Relaxed structures: Ibam SiSe2(100) on R-3m AgInO2(11-20)

2 cells of SiSe2(100) on 3 of AgInO2(11-20), with [001] along [1-100]; the film is strained by −1.9% and −3.0% in the plane and +2.1% along its normal. The learned potential PET-MAD placed the film on the substrate, for up to three pairs of terminations. DFT then relaxed up to 6 Å on each side of the interface, with the rest of the substrate held and the rest of the film rigid, and the same atoms of each slab alone.

The interface (42 Ag, 42 In, 84 O, 48 Se and 24 Si atoms), relaxed in r2SCAN+rVV10:
240
Lattice="5.6733 0 0 0 18.9123 0 0 0 56" pbc="T T F"
O 4.91 4.204 7.348
O 1.128 10.508 7.348
O 3.019 16.812 7.348
O 2.654 2.076 7.361
O 4.545 8.38 7.361
O 0.763 14.684 7.361
In 0.945 3.139 7.488
In 2.836 9.443 7.488
In 4.727 15.747 7.488
Ag 4.73 6.292 7.554
Ag 0.948 12.596 7.554
Ag 2.839 18.901 7.554
In 3.782 3.145 8.891
In 0 9.449 8.891
In 1.891 15.754 8.891
O 5.625 2.046 9.042
O 1.939 4.245 9.035
O 1.843 8.351 9.042
O 3.83 10.549 9.035
O 3.734 14.655 9.042
O 0.048 16.853 9.035
Ag 1.892 6.298 9.154
Ag 3.783 12.602 9.154
Ag 0.001 18.906 9.154
O 2.837 2.082 10.612
In 0.947 3.149 10.644
O 4.73 4.217 10.608
Ag 4.733 6.302 10.636
O 4.728 8.386 10.612
In 2.837 9.453 10.644
O 0.948 10.521 10.608
Ag 0.95 12.606 10.636
O 0.946 14.69 10.612
In 4.729 15.757 10.644
O 2.839 16.825 10.608
Ag 2.841 18.91 10.636
Ag 0 0 12.25
O 0 2.075 12.25
In 3.782 3.152 12.25
O 1.891 4.23 12.25
Ag 1.891 6.304 12.25
O 1.891 8.379 12.25
In 0 9.456 12.25
O 3.782 10.534 12.25
Ag 3.782 12.608 12.25
O 3.782 14.683 12.25
In 1.891 15.76 12.25
O 0 16.838 12.25
Ag 2.837 0 13.888
O 2.837 2.075 13.888
In 0.946 3.152 13.888
O 4.728 4.23 13.888
Ag 4.728 6.304 13.888
O 4.728 8.379 13.888
In 2.837 9.456 13.888
O 0.946 10.534 13.888
Ag 0.946 12.608 13.888
O 0.946 14.683 13.888
In 4.728 15.76 13.888
O 2.837 16.838 13.888
Ag 0 0 15.526
O 0 2.075 15.526
In 3.782 3.152 15.526
O 1.891 4.23 15.526
Ag 1.891 6.304 15.526
O 1.891 8.379 15.526
In 0 9.456 15.526
O 3.782 10.534 15.526
Ag 3.782 12.608 15.526
O 3.782 14.683 15.526
In 1.891 15.76 15.526
O 0 16.838 15.526
Ag 2.837 0 17.163
O 2.837 2.075 17.163
In 0.946 3.152 17.163
O 4.728 4.23 17.163
Ag 4.728 6.304 17.163
O 4.728 8.379 17.163
In 2.837 9.456 17.163
O 0.946 10.534 17.163
Ag 0.946 12.608 17.163
O 0.946 14.683 17.163
In 4.728 15.76 17.163
O 2.837 16.838 17.163
Ag 0 0 18.801
O 0 2.075 18.801
In 3.782 3.152 18.801
O 1.891 4.23 18.801
Ag 1.891 6.304 18.801
O 1.891 8.379 18.801
In 0 9.456 18.801
O 3.782 10.534 18.801
Ag 3.782 12.608 18.801
O 3.782 14.683 18.801
In 1.891 15.76 18.801
O 0 16.838 18.801
Ag 2.837 0 20.439
O 2.837 2.075 20.439
In 0.946 3.152 20.439
O 4.728 4.23 20.439
Ag 4.728 6.304 20.439
O 4.728 8.379 20.439
In 2.837 9.456 20.439
O 0.946 10.534 20.439
Ag 0.946 12.608 20.439
O 0.946 14.683 20.439
In 4.728 15.76 20.439
O 2.837 16.838 20.439
Ag 0 0 22.077
O 0 2.075 22.077
In 3.782 3.152 22.077
O 1.891 4.23 22.077
Ag 1.891 6.304 22.077
O 1.891 8.379 22.077
In 0 9.456 22.077
O 3.782 10.534 22.077
Ag 3.782 12.608 22.077
O 3.782 14.683 22.077
In 1.891 15.76 22.077
O 0 16.838 22.077
Ag 2.837 0 23.714
O 2.837 2.075 23.714
In 0.946 3.152 23.714
O 4.728 4.23 23.714
Ag 4.728 6.304 23.714
O 4.728 8.379 23.714
In 2.837 9.456 23.714
O 0.946 10.534 23.714
Ag 0.946 12.608 23.714
O 0.946 14.683 23.714
In 4.728 15.76 23.714
O 2.837 16.838 23.714
In 3.8 3.149 25.323
Ag 1.889 6.303 25.31
In 5.653 9.459 25.322
Ag 3.768 12.61 25.331
In 1.888 15.761 25.322
Ag 0.009 18.91 25.331
O 0.022 2.084 25.367
O 1.908 4.221 25.362
O 1.871 8.386 25.359
O 3.758 10.523 25.37
O 3.78 14.691 25.351
O 5.668 16.829 25.354
Ag 0.925 12.618 26.831
Ag 2.85 18.901 26.833
O 2.839 2.043 26.935
O 4.807 4.248 26.939
Ag 4.725 6.303 26.853
O 4.641 8.358 26.936
O 0.937 10.564 26.936
O 0.903 14.668 26.932
O 2.866 16.849 26.938
In 0.986 3.138 27.071
In 2.79 9.464 27.07
In 4.72 15.757 27.065
Ag 1.889 6.298 28.244
Ag 5.671 0.017 28.406
Ag 3.768 12.576 28.408
In 3.836 3.133 28.482
In 5.611 9.473 28.479
In 1.882 15.757 28.482
O 5.554 2.095 28.636
O 2.131 4.187 28.617
O 1.636 8.412 28.604
O 3.889 10.499 28.648
O 3.613 14.639 28.571
O 0.146 16.866 28.578
Se 0.338 5.012 30.692
Se 0.469 14.363 30.707
Se 3.199 17.087 30.746
Se 3.246 7.508 30.767
Si 4.67 15.706 31.817
Si 1.793 6.224 31.963
Si 4.627 6.221 32.032
Si 1.829 15.708 31.992
Se 3.305 14.447 33.141
Se 3.179 4.938 33.234
Se 0.354 16.941 33.173
Se 0.403 7.436 33.299
Se 3.204 0.321 33.728
Se 0.367 2.714 33.724
Se 3.215 9.768 33.727
Se 0.38 12.165 33.724
Si 1.786 1.523 35.036
Si 4.626 1.518 35.036
Si 1.796 10.964 35.036
Si 4.628 10.971 35.035
Se 0.372 0.339 36.355
Se 3.209 2.693 36.356
Se 0.372 9.795 36.355
Se 3.209 12.149 36.356
Se 0.372 5.069 36.776
Se 3.207 7.429 36.778
Se 0.372 14.525 36.776
Se 3.207 16.885 36.778
Si 1.791 6.245 38.098
Si 4.626 6.248 38.098
Si 1.791 15.701 38.098
Si 4.626 15.704 38.098
Se 3.209 5.067 39.421
Se 0.373 7.421 39.422
Se 3.209 14.523 39.421
Se 0.373 16.878 39.422
Se 3.209 0.341 39.841
Se 0.371 2.701 39.843
Se 3.209 9.797 39.841
Se 0.371 12.157 39.843
Si 1.789 1.52 41.163
Si 4.628 1.517 41.163
Si 1.789 10.976 41.163
Si 4.628 10.973 41.163
Se 0.372 0.339 42.486
Se 3.209 2.693 42.487
Se 0.372 9.795 42.486
Se 3.209 12.149 42.487
Se 0.372 5.069 42.907
Se 3.207 7.429 42.908
Se 0.372 14.525 42.907
Se 3.207 16.885 42.908
Si 1.79 6.247 44.221
Si 4.625 6.248 44.221
Si 1.79 15.703 44.221
Si 4.625 15.704 44.221
Se 3.207 5.043 45.523
Se 0.37 7.452 45.522
Se 3.207 14.5 45.523
Se 0.37 16.908 45.522
Se 3.212 0.28 46.086
Se 0.373 2.739 46.083
Se 3.212 9.736 46.086
Se 0.373 12.195 46.083
Si 1.791 1.511 47.36
Si 4.628 1.513 47.362
Si 1.791 10.967 47.36
Si 4.628 10.969 47.362
Se 0.372 0.282 48.636
Se 3.207 2.743 48.636
Se 0.372 9.738 48.636
Se 3.207 12.199 48.636

The strained slab of Ibam SiSe2(100) alone (48 Se and 24 Si atoms), relaxed in r2SCAN+rVV10:
72
Lattice="5.6733 0 0 0 18.9123 0 0 0 32" pbc="T T F"
Se 0.362 5.023 6.99
Se 3.197 7.486 7.005
Se 0.362 14.475 6.989
Se 3.196 16.939 7.003
Si 1.781 6.246 8.271
Si 4.617 6.247 8.27
Si 1.78 15.699 8.27
Si 4.617 15.7 8.268
Se 3.2 5.006 9.537
Se 3.2 14.461 9.537
Se 0.363 7.469 9.555
Se 0.362 16.922 9.553
Se 3.196 0.324 10.112
Se 0.361 2.73 10.114
Se 3.197 9.78 10.112
Se 0.361 12.187 10.115
Si 1.779 1.526 11.416
Si 4.615 1.527 11.415
Si 1.779 10.982 11.416
Si 4.615 10.983 11.415
Se 0.36 0.349 12.73
Se 3.197 2.703 12.731
Se 0.36 9.805 12.73
Se 3.197 12.159 12.731
Se 0.36 5.079 13.15
Se 3.195 7.439 13.152
Se 0.36 14.535 13.15
Se 3.195 16.895 13.152
Si 1.779 6.255 14.472
Si 4.614 6.258 14.473
Si 1.779 15.711 14.472
Si 4.614 15.714 14.473
Se 3.197 5.077 15.795
Se 0.361 7.431 15.796
Se 3.197 14.533 15.795
Se 0.361 16.888 15.796
Se 3.197 0.351 16.216
Se 0.359 2.711 16.218
Se 3.197 9.807 16.216
Se 0.359 12.167 16.218
Si 1.777 1.53 17.538
Si 4.616 1.527 17.538
Si 1.777 10.986 17.538
Si 4.616 10.983 17.538
Se 0.36 0.349 18.86
Se 3.197 2.703 18.861
Se 0.36 9.805 18.86
Se 3.197 12.159 18.861
Se 0.36 5.079 19.281
Se 3.195 7.439 19.283
Se 0.36 14.535 19.281
Se 3.195 16.895 19.283
Si 1.778 6.257 20.596
Si 4.613 6.258 20.596
Si 1.778 15.713 20.596
Si 4.613 15.714 20.596
Se 3.195 5.053 21.897
Se 0.358 7.462 21.897
Se 3.195 14.51 21.897
Se 0.358 16.918 21.897
Se 3.2 0.29 22.46
Se 0.361 2.749 22.457
Se 3.2 9.746 22.46
Se 0.361 12.205 22.457
Si 1.779 1.521 23.735
Si 4.617 1.523 23.737
Si 1.779 10.977 23.735
Si 4.617 10.979 23.737
Se 0.36 0.292 25.011
Se 3.195 2.753 25.011
Se 0.36 9.748 25.011
Se 3.195 12.209 25.011
